Relaxed structures: Pbcn Mo2C(101) on P42/mnm MgF2(100)

2 cells of Mo2C(101) on 6 of MgF2(100), with [010] along [001]; the film is strained by +0.1% and −2.1% in the plane and +0.9% along its normal. The learned potential PET-MAD placed the film on the substrate, for up to three pairs of terminations. DFT then relaxed up to 6 Å on each side of the interface, with the rest of the substrate held and the rest of the film rigid, and the same atoms of each slab alone.

The interface (28 C, 96 F, 48 Mg and 56 Mo atoms), relaxed in r2SCAN+rVV10:
228
Lattice="6.0533 0 0 0 13.759 0 0 0 44.8" pbc="T T F"
F 3.026 1.638 6.961
F 6.052 1.638 6.961
F 3.026 6.224 6.961
F 6.052 6.224 6.961
F 3.026 10.811 6.961
F 6.052 10.811 6.961
Mg 1.513 2.237 7.943
Mg 4.539 2.237 7.943
Mg 1.513 6.823 7.943
Mg 4.539 6.823 7.943
Mg 1.513 11.409 7.943
Mg 4.539 11.409 7.943
F 0 3.308 8.79
F 3.026 3.308 8.79
F 0 7.894 8.79
F 3.026 7.894 8.79
F 0 12.48 8.79
F 3.026 12.48 8.79
F 1.513 0.953 9.402
F 4.539 0.953 9.402
F 1.513 5.539 9.402
F 4.539 5.539 9.402
F 1.513 10.125 9.402
F 4.539 10.125 9.402
Mg 3.026 0.003 10.28
Mg 6.052 0.003 10.28
Mg 3.026 4.589 10.28
Mg 6.052 4.589 10.28
Mg 3.026 9.176 10.28
Mg 6.052 9.176 10.28
F 1.513 3.659 11.169
F 4.54 3.659 11.169
F 1.513 8.246 11.169
F 4.54 8.246 11.169
F 1.513 12.832 11.169
F 4.54 12.832 11.169
F 0 1.375 11.69
F 3.027 1.375 11.69
F 0 5.961 11.69
F 3.027 5.961 11.69
F 0 10.547 11.69
F 3.027 10.547 11.69
Mg 1.513 2.293 12.59
Mg 4.54 2.293 12.59
Mg 1.513 6.88 12.59
Mg 4.54 6.88 12.59
Mg 1.513 11.466 12.59
Mg 4.54 11.466 12.59
F 0 3.198 13.495
F 3.027 3.198 13.495
F 0 7.784 13.495
F 3.027 7.784 13.495
F 0 12.371 13.495
F 3.027 12.371 13.495
F 1.513 0.905 13.979
F 4.54 0.905 13.979
F 1.513 5.491 13.979
F 4.54 5.491 13.979
F 1.513 10.078 13.979
F 4.54 10.078 13.979
Mg 0 0 14.883
Mg 3.027 0 14.883
Mg 0 4.586 14.883
Mg 3.027 4.586 14.883
Mg 0 9.173 14.883
Mg 3.027 9.173 14.883
F 1.513 3.681 15.788
F 4.54 3.681 15.788
F 1.513 8.268 15.788
F 4.54 8.268 15.788
F 1.513 12.854 15.788
F 4.54 12.854 15.788
F 0 1.388 16.272
F 3.027 1.388 16.272
F 0 5.975 16.272
F 3.027 5.975 16.272
F 0 10.561 16.272
F 3.027 10.561 16.272
Mg 1.513 2.293 17.177
Mg 4.54 2.293 17.177
Mg 1.513 6.88 17.177
Mg 4.54 6.88 17.177
Mg 1.513 11.466 17.177
Mg 4.54 11.466 17.177
F 0 3.198 18.081
F 3.027 3.198 18.081
F 0 7.784 18.081
F 3.027 7.784 18.081
F 0 12.371 18.081
F 3.027 12.371 18.081
F 1.513 0.905 18.565
F 4.54 0.905 18.565
F 1.513 5.491 18.565
F 4.54 5.491 18.565
F 1.513 10.078 18.565
F 4.54 10.078 18.565
Mg 0 0 19.47
Mg 3.027 0 19.47
Mg 0 4.586 19.47
Mg 3.027 4.586 19.47
Mg 0 9.173 19.47
Mg 3.027 9.173 19.47
F 1.512 8.272 20.344
F 4.543 8.264 20.333
F 1.508 12.816 20.325
F 4.544 12.818 20.329
F 1.515 3.65 20.408
F 4.538 3.649 20.405
F 0.003 5.991 20.862
F 3.028 5.994 20.857
F 0.003 10.516 20.908
F 3.026 10.509 20.914
F 3.021 1.32 20.972
F 6.051 1.324 20.962
Mg 4.543 6.939 21.721
Mg 1.519 6.96 21.738
Mg 1.511 11.479 21.781
Mg 4.54 11.476 21.785
Mg 1.506 2.245 21.875
Mg 4.539 2.231 21.868
F 3.02 12.489 22.522
F 3.057 7.869 22.631
F 0 12.453 22.582
F 3.034 3.215 22.711
F 6.036 3.236 22.69
F 6.036 7.854 22.654
F 1.515 5.641 23.119
F 4.526 5.642 23.169
F 4.565 10.11 23.247
F 1.526 10.13 23.273
F 1.484 0.921 23.431
F 4.553 0.923 23.458
Mg 3.021 4.683 23.998
Mg 6.042 4.707 23.965
Mg 0.038 9.134 24.149
Mg 3.041 9.149 24.118
Mg 3.005 13.605 24.167
Mg 6.048 13.528 24.259
F 4.45 12.344 24.642
F 1.566 12.359 24.683
F 1.486 4.011 24.867
F 1.56 8.163 24.887
F 4.553 3.962 24.978
F 4.552 8.524 25.172
C 0.016 6.35 26.637
C 0.047 13.442 26.658
Mo 4.43 12.219 26.825
Mo 4.493 5.074 26.871
C 1.441 9.908 26.931
Mo 1.494 11.89 26.866
Mo 1.564 4.935 26.958
C 1.499 2.961 27.108
Mo 1.386 7.896 27.251
Mo 1.434 1.031 27.401
Mo 4.602 7.763 27.395
Mo 4.647 0.952 27.541
Mo 2.939 10.044 28.429
Mo 5.933 9.954 28.397
Mo 5.956 3.138 28.479
Mo 2.945 3.157 28.585
C 2.941 8.008 28.664
C 4.495 11.445 28.7
C 2.972 1.112 28.79
C 4.507 4.62 28.804
Mo 6.03 6.08 28.942
Mo 6.036 12.87 28.933
Mo 2.915 5.979 28.975
Mo 2.912 12.818 29.02
Mo 4.509 1.257 30.231
Mo 4.476 8.135 30.197
Mo 1.492 8.164 30.223
Mo 1.472 1.256 30.268
C 5.999 2.693 30.507
C 1.46 6.118 30.5
C 5.981 9.564 30.454
C 1.442 12.972 30.512
Mo 1.503 4.072 30.797
Mo 4.514 4.137 30.827
Mo 1.508 10.927 30.773
Mo 4.49 11.009 30.766
Mo 5.984 6.225 31.966
Mo 2.953 6.281 31.983
Mo 5.984 13.104 31.966
Mo 2.953 13.16 31.983
C 4.509 0.796 32.265
C 2.963 4.239 32.264
C 4.509 7.676 32.265
C 2.963 11.118 32.264
Mo 2.953 2.194 32.536
Mo 2.953 9.074 32.536
Mo 5.986 2.244 32.555
Mo 5.986 9.124 32.555
Mo 1.49 4.421 33.737
Mo 4.493 4.354 33.727
Mo 4.493 11.234 33.727
Mo 1.49 11.301 33.737
C 1.457 2.369 34
C 5.979 5.789 34.043
C 1.457 9.249 34
C 5.979 12.668 34.043
Mo 1.464 0.328 34.284
Mo 4.493 0.344 34.307
Mo 1.464 7.207 34.284
Mo 4.493 7.223 34.307
Mo 2.905 2.542 35.53
Mo 6.015 2.465 35.511
Mo 6.015 9.344 35.511
Mo 2.905 9.422 35.53
C 2.948 0.497 35.78
C 4.495 3.926 35.778
C 2.948 7.376 35.78
C 4.495 10.805 35.778
Mo 2.944 5.342 36.01
Mo 2.944 12.221 36.01
Mo 5.962 5.394 36.111
Mo 5.962 12.274 36.111
Mo 4.614 0.719 37.033
Mo 4.614 7.598 37.033
Mo 1.351 0.564 37.142
Mo 1.351 7.444 37.142
Mo 1.558 3.461 37.619
C 1.5 5.449 37.552
Mo 1.558 10.341 37.619
C 1.5 12.329 37.552
Mo 4.498 3.33 37.674
Mo 4.498 10.209 37.674
C 0.021 2.036 37.828
C 0.021 8.916 37.828

The strained slab of Pbcn Mo2C(101) alone (28 C and 56 Mo atoms), relaxed in r2SCAN+rVV10:
84
Lattice="6.0533 0 0 0 13.759 0 0 0 25.6" pbc="T T F"
C 0.038 6.505 7.175
C 0.038 13.385 7.175
Mo 4.492 5.254 7.393
Mo 4.491 12.134 7.393
C 1.494 3.061 7.504
Mo 1.524 5.058 7.498
C 1.494 9.941 7.504
Mo 1.524 11.938 7.498
Mo 1.379 1.095 7.893
Mo 1.379 7.974 7.893
Mo 4.667 0.959 8.06
Mo 4.667 7.838 8.06
Mo 2.947 3.197 9.035
Mo 5.948 3.163 8.958
Mo 5.948 10.042 8.958
Mo 2.947 10.076 9.035
C 2.953 1.164 9.272
C 4.496 4.63 9.281
C 2.954 8.043 9.272
C 4.496 11.51 9.281
Mo 2.905 6 9.526
Mo 6.029 6.07 9.517
Mo 2.905 12.88 9.526
Mo 6.029 12.949 9.517
Mo 1.478 1.317 10.779
Mo 4.497 1.305 10.756
Mo 1.478 8.196 10.779
Mo 4.497 8.184 10.756
C 5.99 2.736 11.011
C 5.99 9.616 11.011
C 1.46 6.15 11.054
C 1.46 13.03 11.054
Mo 1.507 4.101 11.328
Mo 4.503 4.181 11.332
Mo 1.507 10.98 11.328
Mo 4.503 11.061 11.332
Mo 2.956 6.33 12.524
Mo 5.987 6.274 12.506
Mo 2.956 13.209 12.524
Mo 5.987 13.153 12.506
C 4.512 0.846 12.806
C 2.965 4.288 12.805
C 4.512 7.725 12.806
C 2.965 11.168 12.805
Mo 2.955 2.243 13.077
Mo 5.989 2.293 13.096
Mo 2.955 9.123 13.077
Mo 5.989 9.173 13.096
Mo 4.496 4.403 14.267
Mo 1.492 4.47 14.278
Mo 1.492 11.35 14.278
Mo 4.496 11.283 14.267
C 1.459 2.418 14.541
C 1.459 9.298 14.541
C 5.982 5.838 14.584
C 5.982 12.717 14.584
Mo 1.466 0.377 14.825
Mo 4.496 0.393 14.848
Mo 1.466 7.256 14.825
Mo 4.496 7.272 14.848
Mo 6.018 2.514 16.052
Mo 2.908 2.591 16.071
Mo 6.018 9.393 16.052
Mo 2.908 9.471 16.071
C 2.95 0.546 16.32
C 4.498 3.975 16.319
C 2.95 7.425 16.32
C 4.498 10.854 16.319
Mo 2.947 5.391 16.551
Mo 2.947 12.27 16.551
Mo 5.965 5.443 16.652
Mo 5.965 12.323 16.652
Mo 4.617 0.768 17.574
Mo 4.617 7.647 17.574
Mo 1.353 0.613 17.683
Mo 1.353 7.493 17.683
C 1.502 5.498 18.093
C 1.502 12.378 18.093
Mo 4.501 3.379 18.215
Mo 1.561 3.51 18.16
Mo 4.501 10.258 18.215
Mo 1.561 10.39 18.16
C 0.024 2.085 18.369
C 0.024 8.965 18.369

The interface (28 C, 96 F, 48 Mg and 56 Mo atoms), relaxed in r2SCAN+rVV10:
228
Lattice="6.0533 0 0 0 13.759 0 0 0 44.8" pbc="T T F"
F 3.026 1.638 6.678
F 6.052 1.638 6.678
F 3.026 6.224 6.678
F 6.052 6.224 6.678
F 3.026 10.811 6.678
F 6.052 10.811 6.678
Mg 1.513 2.237 7.66
Mg 4.539 2.237 7.66
Mg 1.513 6.823 7.66
Mg 4.539 6.823 7.66
Mg 1.513 11.409 7.66
Mg 4.539 11.409 7.66
F 0 3.308 8.507
F 3.026 3.308 8.507
F 0 7.894 8.507
F 3.026 7.894 8.507
F 0 12.48 8.507
F 3.026 12.48 8.507
F 1.513 0.953 9.119
F 4.539 0.953 9.119
F 1.513 5.539 9.119
F 4.539 5.539 9.119
F 1.513 10.125 9.119
F 4.539 10.125 9.119
Mg 3.026 0.003 9.997
Mg 6.052 0.003 9.997
Mg 3.026 4.589 9.997
Mg 6.052 4.589 9.997
Mg 3.026 9.176 9.997
Mg 6.052 9.176 9.997
F 1.513 3.659 10.886
F 4.54 3.659 10.886
F 1.513 8.246 10.886
F 4.54 8.246 10.886
F 1.513 12.832 10.886
F 4.54 12.832 10.886
F 0 1.375 11.407
F 3.027 1.375 11.407
F 0 5.961 11.407
F 3.027 5.961 11.407
F 0 10.547 11.407
F 3.027 10.547 11.407
Mg 1.513 2.293 12.307
Mg 4.54 2.293 12.307
Mg 1.513 6.88 12.307
Mg 4.54 6.88 12.307
Mg 1.513 11.466 12.307
Mg 4.54 11.466 12.307
F 0 3.198 13.212
F 3.027 3.198 13.212
F 0 7.784 13.212
F 3.027 7.784 13.212
F 0 12.371 13.212
F 3.027 12.371 13.212
F 1.513 0.905 13.696
F 4.54 0.905 13.696
F 1.513 5.491 13.696
F 4.54 5.491 13.696
F 1.513 10.078 13.696
F 4.54 10.078 13.696
Mg 0 0 14.6
Mg 3.027 0 14.6
Mg 0 4.586 14.6
Mg 3.027 4.586 14.6
Mg 0 9.173 14.6
Mg 3.027 9.173 14.6
F 1.513 3.681 15.505
F 4.54 3.681 15.505
F 1.513 8.268 15.505
F 4.54 8.268 15.505
F 1.513 12.854 15.505
F 4.54 12.854 15.505
F 0 1.388 15.989
F 3.027 1.388 15.989
F 0 5.975 15.989
F 3.027 5.975 15.989
F 0 10.561 15.989
F 3.027 10.561 15.989
Mg 1.513 2.293 16.894
Mg 4.54 2.293 16.894
Mg 1.513 6.88 16.894
Mg 4.54 6.88 16.894
Mg 1.513 11.466 16.894
Mg 4.54 11.466 16.894
F 0 3.198 17.798
F 3.027 3.198 17.798
F 0 7.784 17.798
F 3.027 7.784 17.798
F 0 12.371 17.798
F 3.027 12.371 17.798
F 1.513 0.905 18.282
F 4.54 0.905 18.282
F 1.513 5.491 18.282
F 4.54 5.491 18.282
F 1.513 10.078 18.282
F 4.54 10.078 18.282
Mg 0 0 19.187
Mg 3.027 0 19.187
Mg 0 4.586 19.187
Mg 3.027 4.586 19.187
Mg 0 9.173 19.187
Mg 3.027 9.173 19.187
F 1.514 3.716 20.065
F 4.537 3.706 20.064
F 1.511 8.26 20.051
F 4.535 8.262 20.07
F 1.512 12.829 20.188
F 4.539 12.824 20.173
F 0.013 1.447 20.486
F 3.016 1.446 20.489
F 3.027 5.973 20.581
F 6.03 5.965 20.59
F 3.02 10.503 20.714
F 6.048 10.501 20.715
Mg 1.512 2.34 21.387
Mg 4.542 2.333 21.392
Mg 1.503 6.91 21.457
Mg 4.519 6.913 21.504
Mg 1.51 11.352 21.674
Mg 4.531 11.379 21.658
F 0.009 3.217 22.323
F 3.015 3.198 22.339
F 2.99 7.841 22.345
F 6.051 7.839 22.317
F 4.557 0.852 22.593
F 0.005 12.305 22.595
F 3.014 12.324 22.6
F 1.52 0.971 22.753
F 1.513 5.546 22.848
F 4.513 5.518 22.916
F 1.48 10.002 23.229
F 4.509 10.025 23.2
Mg 0.038 0.138 23.7
Mg 3.031 0.178 23.711
Mg 0.006 4.591 23.727
Mg 2.989 4.548 23.756
Mg 6.005 8.873 24
Mg 2.985 8.874 24.062
F 4.556 3.578 24.487
F 4.527 7.679 24.5
F 1.472 3.949 24.722
F 1.427 7.733 24.66
F 4.572 0.205 24.811
F 1.54 13.577 24.908
C 3.056 9.174 26.346
C 3.063 2.039 26.5
C 4.545 5.603 26.6
Mo 4.569 10.446 26.62
Mo 4.437 3.577 26.669
C 4.53 12.415 26.774
Mo 4.542 7.62 26.871
Mo 4.583 0.678 26.988
Mo 1.594 0.798 27.04
Mo 1.639 7.849 26.985
Mo 2.919 5.591 28.034
Mo 5.993 5.502 28.105
Mo 2.892 12.461 28.079
Mo 5.998 12.359 28.216
C 1.48 4.138 28.268
C 6.013 7.559 28.275
C 1.492 10.988 28.32
C 6.03 0.69 28.375
Mo 2.961 2.705 28.55
Mo 2.986 9.563 28.486
Mo 6.028 2.755 28.58
Mo 6.018 9.606 28.557
Mo 1.476 0.546 29.826
Mo 1.44 7.409 29.807
Mo 4.54 7.4 29.826
Mo 4.519 0.531 29.858
C 4.516 2.586 30.07
C 2.981 5.998 30.066
C 4.516 9.449 30.052
C 2.987 12.865 30.096
Mo 1.506 4.556 30.39
Mo 4.562 4.618 30.35
Mo 1.538 11.404 30.427
Mo 4.562 11.479 30.379
Mo 2.977 9.311 31.55
Mo 2.975 2.441 31.555
Mo 5.982 2.388 31.596
Mo 5.977 9.256 31.593
C 1.498 0.999 31.863
C 6.005 4.436 31.862
C 1.498 7.879 31.863
C 6.005 11.316 31.862
Mo 5.995 6.481 32.134
Mo 5.995 13.36 32.134
Mo 2.975 6.431 32.153
Mo 2.975 13.31 32.153
Mo 1.486 4.316 33.318
Mo 4.521 4.264 33.331
Mo 4.521 11.143 33.331
Mo 1.486 11.195 33.318
C 2.968 2.864 33.596
C 4.497 6.317 33.607
C 2.968 9.743 33.596
C 4.497 13.196 33.607
Mo 1.483 1.441 33.925
Mo 4.534 1.482 33.908
Mo 1.483 8.321 33.925
Mo 4.534 8.362 33.908
Mo 5.923 6.145 35.137
Mo 2.971 6.213 35.082
Mo 5.923 13.024 35.137
Mo 2.971 13.092 35.082
C 6.032 1.325 35.422
C 1.448 4.759 35.354
C 6.032 8.204 35.422
C 1.448 11.639 35.354
Mo 3.01 3.36 35.634
Mo 3.01 10.239 35.634
Mo 5.919 3.371 35.702
Mo 5.919 10.251 35.702
Mo 4.411 1.166 36.729
Mo 4.411 8.046 36.729
Mo 1.607 1.171 36.764
Mo 1.607 8.05 36.764
Mo 4.579 5.239 37.248
Mo 4.579 12.118 37.248
C 4.558 3.159 37.304
Mo 1.554 5.179 37.326
C 2.998 6.602 37.337
C 4.558 10.039 37.304
Mo 1.554 12.058 37.326
C 2.998 13.481 37.337
Mo 2.729 3.056 38.141
Mo 2.729 9.935 38.141

The strained slab of Pbcn Mo2C(101) alone (28 C and 56 Mo atoms), relaxed in r2SCAN+rVV10:
84
Lattice="6.0533 0 0 0 13.759 0 0 0 25.6" pbc="T T F"
C 3.036 2.126 6.896
C 3.036 9.006 6.896
C 4.488 5.608 7.141
C 4.488 12.488 7.141
Mo 4.418 3.586 7.16
Mo 4.418 10.466 7.16
Mo 4.469 0.705 7.497
Mo 4.469 7.585 7.497
Mo 1.605 0.907 7.609
Mo 1.605 7.787 7.609
Mo 5.958 5.516 8.646
Mo 2.872 5.576 8.577
Mo 5.958 12.395 8.646
Mo 2.872 12.456 8.577
C 1.427 4.135 8.797
C 1.427 11.014 8.797
C 5.966 0.701 8.858
C 5.966 7.58 8.858
Mo 2.924 2.727 9.019
Mo 2.924 9.607 9.019
Mo 5.966 2.759 9.08
Mo 5.966 9.638 9.08
Mo 1.399 0.533 10.339
Mo 4.472 0.541 10.349
Mo 1.399 7.412 10.339
Mo 4.472 7.421 10.349
C 4.458 2.592 10.577
C 2.932 6.001 10.603
C 4.458 9.471 10.577
C 2.932 12.881 10.603
Mo 1.46 4.559 10.919
Mo 4.508 4.623 10.878
Mo 1.46 11.438 10.919
Mo 4.508 11.503 10.878
Mo 5.924 2.4 12.112
Mo 2.918 2.456 12.066
Mo 2.918 9.335 12.066
Mo 5.924 9.279 12.112
C 1.444 1.014 12.378
C 5.951 4.451 12.377
C 1.444 7.893 12.378
C 5.951 11.33 12.377
Mo 5.941 6.495 12.649
Mo 5.941 13.375 12.649
Mo 2.921 6.445 12.668
Mo 2.921 13.325 12.668
Mo 1.432 4.33 13.833
Mo 4.467 4.278 13.846
Mo 1.432 11.21 13.833
Mo 4.467 11.158 13.846
C 2.915 2.878 14.112
C 4.443 6.331 14.122
C 2.915 9.757 14.112
C 4.443 13.211 14.122
Mo 1.43 1.456 14.44
Mo 4.48 1.497 14.423
Mo 1.43 8.335 14.44
Mo 4.48 8.376 14.423
Mo 2.917 6.227 15.597
Mo 2.917 13.106 15.597
Mo 5.869 6.159 15.652
Mo 5.869 13.039 15.652
C 5.979 1.339 15.937
C 1.394 4.774 15.87
C 5.979 8.219 15.937
C 1.394 11.653 15.87
Mo 2.956 3.374 16.149
Mo 2.956 10.254 16.149
Mo 5.865 3.385 16.217
Mo 5.865 10.265 16.217
Mo 4.357 1.181 17.244
Mo 4.357 8.06 17.244
Mo 1.553 1.185 17.279
Mo 1.553 8.064 17.279
C 4.505 3.174 17.819
Mo 1.5 5.193 17.841
Mo 4.525 5.253 17.763
C 4.505 10.053 17.819
Mo 1.5 12.073 17.841
Mo 4.525 12.133 17.763
C 2.944 6.616 17.852
C 2.944 13.495 17.852
Mo 2.675 3.07 18.656
Mo 2.675 9.95 18.656

The interface (28 C, 96 F, 48 Mg and 56 Mo atoms), relaxed in r2SCAN+rVV10:
228
Lattice="6.0533 0 0 0 13.759 0 0 0 44.8" pbc="T T F"
F 3.026 1.638 6.759
F 6.052 1.638 6.759
F 3.026 6.224 6.759
F 6.052 6.224 6.759
F 3.026 10.811 6.759
F 6.052 10.811 6.759
Mg 1.513 2.237 7.741
Mg 4.539 2.237 7.741
Mg 1.513 6.823 7.741
Mg 4.539 6.823 7.741
Mg 1.513 11.409 7.741
Mg 4.539 11.409 7.741
F 0 3.308 8.588
F 3.026 3.308 8.588
F 0 7.894 8.588
F 3.026 7.894 8.588
F 0 12.48 8.588
F 3.026 12.48 8.588
F 1.513 0.953 9.201
F 4.539 0.953 9.201
F 1.513 5.539 9.201
F 4.539 5.539 9.201
F 1.513 10.125 9.201
F 4.539 10.125 9.201
Mg 3.026 0.003 10.079
Mg 6.052 0.003 10.079
Mg 3.026 4.589 10.079
Mg 6.052 4.589 10.079
Mg 3.026 9.176 10.079
Mg 6.052 9.176 10.079
F 1.513 3.659 10.968
F 4.54 3.659 10.968
F 1.513 8.246 10.968
F 4.54 8.246 10.968
F 1.513 12.832 10.968
F 4.54 12.832 10.968
F 0 1.375 11.489
F 3.027 1.375 11.489
F 0 5.961 11.489
F 3.027 5.961 11.489
F 0 10.547 11.489
F 3.027 10.547 11.489
Mg 1.513 2.293 12.389
Mg 4.54 2.293 12.389
Mg 1.513 6.88 12.389
Mg 4.54 6.88 12.389
Mg 1.513 11.466 12.389
Mg 4.54 11.466 12.389
F 0 3.198 13.294
F 3.027 3.198 13.294
F 0 7.784 13.294
F 3.027 7.784 13.294
F 0 12.371 13.294
F 3.027 12.371 13.294
F 1.513 0.905 13.777
F 4.54 0.905 13.777
F 1.513 5.491 13.777
F 4.54 5.491 13.777
F 1.513 10.078 13.777
F 4.54 10.078 13.777
Mg 0 0 14.682
Mg 3.027 0 14.682
Mg 0 4.586 14.682
Mg 3.027 4.586 14.682
Mg 0 9.173 14.682
Mg 3.027 9.173 14.682
F 1.513 3.681 15.587
F 4.54 3.681 15.587
F 1.513 8.268 15.587
F 4.54 8.268 15.587
F 1.513 12.854 15.587
F 4.54 12.854 15.587
F 0 1.388 16.071
F 3.027 1.388 16.071
F 0 5.975 16.071
F 3.027 5.975 16.071
F 0 10.561 16.071
F 3.027 10.561 16.071
Mg 1.513 2.293 16.975
Mg 4.54 2.293 16.975
Mg 1.513 6.88 16.975
Mg 4.54 6.88 16.975
Mg 1.513 11.466 16.975
Mg 4.54 11.466 16.975
F 0 3.198 17.88
F 3.027 3.198 17.88
F 0 7.784 17.88
F 3.027 7.784 17.88
F 0 12.371 17.88
F 3.027 12.371 17.88
F 1.513 0.905 18.364
F 4.54 0.905 18.364
F 1.513 5.491 18.364
F 4.54 5.491 18.364
F 1.513 10.078 18.364
F 4.54 10.078 18.364
Mg 0 0 19.269
Mg 3.027 0 19.269
Mg 0 4.586 19.269
Mg 3.027 4.586 19.269
Mg 0 9.173 19.269
Mg 3.027 9.173 19.269
F 1.503 3.652 20.146
F 1.524 12.848 20.132
F 4.529 12.841 20.122
F 4.55 3.658 20.16
F 1.498 8.224 20.176
F 4.545 8.227 20.175
F 6.052 10.597 20.635
F 0.001 1.365 20.716
F 3.042 1.366 20.704
F 6.043 5.914 20.733
F 3.016 10.521 20.745
F 3.012 5.89 20.751
Mg 4.558 11.549 21.536
Mg 1.522 2.313 21.602
Mg 4.546 2.321 21.631
Mg 1.476 6.815 21.634
Mg 4.543 6.818 21.624
Mg 1.489 11.556 21.552
F 3.007 7.819 22.332
F 3.018 3.324 22.39
F 6.045 12.519 22.381
F 0.022 3.26 22.508
F 6.026 7.827 22.488
F 3.038 12.41 22.47
F 1.362 10.242 22.976
F 4.607 10.259 22.974
F 1.573 0.971 23.054
F 4.552 0.983 23.092
F 1.478 5.547 23.227
F 4.564 5.568 23.214
Mg 2.973 9.331 23.455
Mg 0.065 0.014 23.896
Mg 3.03 4.555 23.944
Mg 5.993 9.167 23.947
Mg 3.064 13.675 24.01
Mg 6.044 4.405 24.17
F 1.611 8.39 24.574
F 4.285 8.502 24.597
F 4.411 3.398 24.654
F 1.49 12.791 24.746
F 1.648 3.404 24.756
F 4.682 12.946 24.848
Mo 2.917 2.099 26.169
Mo 2.85 8.779 26.337
C 3.227 5.263 26.905
Mo 1.796 13.67 26.958
C 4.703 1.867 27.147
Mo 1.667 6.587 27.146
C 3.172 12.181 27.1
Mo 4.742 13.547 27.114
Mo 4.795 6.598 27.203
C 4.671 8.677 27.293
Mo 4.619 3.879 27.733
Mo 1.861 10.667 27.686
Mo 4.57 10.71 27.743
Mo 1.863 3.871 27.785
Mo 0.076 1.655 28.698
Mo 0.138 8.539 28.731
Mo 3.168 1.681 28.752
Mo 3.164 8.51 28.86
C 1.631 0.248 28.989
C 0.184 10.603 29.006
C 0.174 3.689 29.055
C 1.648 7.093 29.109
Mo 3.195 5.687 29.342
Mo 0.068 5.756 29.31
Mo 3.164 12.604 29.32
Mo 0.063 12.663 29.267
Mo 4.726 3.543 30.541
Mo 1.688 3.571 30.521
Mo 4.741 10.428 30.528
Mo 1.66 10.467 30.513
C 3.168 2.141 30.831
C 4.7 5.59 30.843
C 4.696 12.473 30.805
C 3.167 9.052 30.871
Mo 1.669 0.699 31.076
Mo 4.739 0.764 31.075
Mo 1.681 7.589 31.138
Mo 4.737 7.649 31.112
Mo 0.14 5.423 32.307
Mo 3.171 5.48 32.29
Mo 0.14 12.303 32.307
Mo 3.171 12.359 32.29
C 0.15 0.586 32.588
C 1.696 4.028 32.589
C 0.15 7.465 32.588
C 1.696 10.908 32.589
Mo 0.14 2.63 32.86
Mo 3.173 2.58 32.88
Mo 0.14 9.51 32.86
Mo 3.173 9.46 32.88
Mo 1.69 0.474 34.032
Mo 1.69 7.354 34.032
Mo 4.753 0.403 34.076
Mo 4.753 7.282 34.076
C 4.691 2.45 34.356
C 3.172 5.917 34.354
C 4.691 9.33 34.356
C 3.172 12.796 34.354
Mo 1.668 4.485 34.622
Mo 4.696 4.492 34.608
Mo 1.668 11.365 34.622
Mo 4.696 11.371 34.608
Mo 0.12 2.268 35.864
Mo 3.15 2.291 35.871
Mo 0.12 9.148 35.864
Mo 3.15 9.17 35.871
C 0.162 4.335 36.093
C 0.162 11.214 36.093
C 1.657 0.886 36.188
C 1.657 7.766 36.188
Mo 0.15 6.394 36.27
Mo 0.15 13.273 36.27
Mo 3.121 6.319 36.386
Mo 3.121 13.198 36.386
Mo 1.867 4.097 37.33
Mo 1.867 10.977 37.33
Mo 4.677 4.325 37.452
Mo 4.677 11.205 37.452
C 4.765 6.326 37.799
C 4.765 13.205 37.799
Mo 4.739 1.454 37.872
Mo 4.739 8.333 37.872
C 3.278 2.813 38.008
C 3.278 9.693 38.008

The strained slab of Pbcn Mo2C(101) alone (28 C and 56 Mo atoms), relaxed in r2SCAN+rVV10:
84
Lattice="6.0533 0 0 0 13.759 0 0 0 25.6" pbc="T T F"
Mo 2.78 2.014 6.926
Mo 2.779 8.894 6.927
C 3.164 5.337 7.615
C 3.164 12.216 7.615
Mo 1.703 6.746 7.743
Mo 1.703 13.626 7.743
C 4.641 1.926 7.779
C 4.641 8.805 7.778
Mo 4.698 6.713 7.858
Mo 4.697 13.592 7.858
Mo 1.824 3.904 8.395
Mo 4.544 3.929 8.368
Mo 1.823 10.784 8.395
Mo 4.544 10.808 8.368
Mo 0.05 1.73 9.352
Mo 3.118 1.732 9.436
Mo 0.05 8.609 9.352
Mo 3.118 8.612 9.436
C 1.592 0.302 9.723
C 0.128 3.774 9.678
C 1.593 7.182 9.723
C 0.128 10.653 9.678
Mo 0.014 5.837 9.926
Mo 0.014 12.716 9.926
Mo 3.123 5.759 9.996
Mo 3.123 12.639 9.996
Mo 1.623 3.647 11.168
Mo 4.683 3.614 11.178
Mo 1.623 10.527 11.168
Mo 4.683 10.494 11.178
C 3.123 2.227 11.493
C 4.652 5.662 11.468
C 3.123 9.106 11.493
C 4.652 12.541 11.468
Mo 4.687 0.837 11.746
Mo 4.687 7.716 11.746
Mo 1.628 0.784 11.763
Mo 1.627 7.663 11.763
Mo 3.122 5.546 12.939
Mo 3.122 12.425 12.939
Mo 0.092 5.49 12.956
Mo 0.092 12.369 12.956
C 0.101 0.652 13.237
C 1.648 4.095 13.238
C 0.101 7.532 13.237
C 1.648 10.974 13.238
Mo 3.125 2.647 13.528
Mo 0.091 2.697 13.509
Mo 3.125 9.526 13.528
Mo 0.091 9.576 13.509
Mo 1.641 0.54 14.681
Mo 4.705 0.469 14.724
Mo 4.705 7.349 14.724
Mo 1.641 7.42 14.681
C 4.643 2.517 15.005
C 3.123 5.983 15.002
C 4.643 9.396 15.005
C 3.123 12.863 15.002
Mo 1.619 4.552 15.27
Mo 4.648 4.558 15.256
Mo 1.619 11.431 15.27
Mo 4.648 11.438 15.256
Mo 0.071 2.335 16.512
Mo 3.101 2.357 16.52
Mo 0.071 9.214 16.512
Mo 3.101 9.237 16.52
C 0.113 4.401 16.742
C 0.113 11.281 16.742
C 1.609 0.952 16.837
C 1.609 7.832 16.837
Mo 0.101 6.46 16.919
Mo 0.101 13.339 16.919
Mo 3.072 6.385 17.035
Mo 3.072 13.265 17.035
Mo 1.818 4.163 17.979
Mo 1.818 11.043 17.979
Mo 4.628 4.391 18.101
Mo 4.628 11.271 18.101
C 4.716 6.392 18.448
C 4.716 13.271 18.448
Mo 4.69 1.52 18.521
Mo 4.69 8.399 18.521
C 3.229 2.88 18.657
C 3.229 9.759 18.657
